Relaxed crystal structures

Li4ZnAl3 (P-4m2), relaxed in r2SCAN:
{"group": "P-4m2", "cell": {"a": 4.396, "c": 6.319}, "sites": [["Zn", "1a", 0, 0, 0], ["Al", "1c", 0.5, 0.5, 0.5], ["Al", "2g", 0, 0.5, 0.2427], ["Li", "1d", 0, 0, 0.5], ["Li", "1b", 0.5, 0.5, 0], ["Li", "2g", 0, 0.5, 0.7619]]}

Li4BeAl3 (P-4m2), relaxed in r2SCAN:
{"group": "P-4m2", "cell": {"a": 4.334, "c": 6.172}, "sites": [["Be", "1a", 0, 0, 0], ["Al", "1c", 0.5, 0.5, 0.5], ["Al", "2g", 0, 0.5, 0.233], ["Li", "1d", 0, 0, 0.5], ["Li", "1b", 0.5, 0.5, 0], ["Li", "2g", 0, 0.5, 0.7687]]}

Li4ZnGaAl2 (P-4m2), relaxed in r2SCAN:
{"group": "P-4m2", "cell": {"a": 4.35, "c": 6.284}, "sites": [["Zn", "1a", 0, 0, 0], ["Ga", "1c", 0.5, 0.5, 0.5], ["Al", "2g", 0, 0.5, 0.2463], ["Li", "1d", 0, 0, 0.5], ["Li", "1b", 0.5, 0.5, 0], ["Li", "2g", 0, 0.5, 0.753]]}

Li2CdAl (F-43m), relaxed in PBEsol:
{"group": "F-43m", "cell": {"a": 6.42}, "sites": [["Al", "4a", 0, 0, 0], ["Cd", "4c", 0.25, 0.25, 0.25], ["Li", "4b", 0.5, 0.5, 0.5], ["Li", "4d", 0.75, 0.75, 0.75]]}

Li2HgAl (F-43m), relaxed in PBEsol:
{"group": "F-43m", "cell": {"a": 6.351}, "sites": [["Al", "4a", 0, 0, 0], ["Hg", "4c", 0.25, 0.25, 0.25], ["Li", "4b", 0.5, 0.5, 0.5], ["Li", "4d", 0.75, 0.75, 0.75]]}

Li4ZnAl3 (R3m), relaxed in r2SCAN:
{"group": "R3m", "cell": {"a": 4.42, "c": 21.665}, "sites": [["Zn", "3a", 0, 0, 0], ["Al", "3a", 0, 0, 0.123], ["Li", "3a", 0, 0, 0.2495], ["Li", "3a", 0, 0, 0.3719], ["Al", "3a", 0, 0, 0.5006], ["Al", "3a", 0, 0, 0.6272], ["Li", "3a", 0, 0, 0.7509], ["Li", "3a", 0, 0, 0.8794]]}
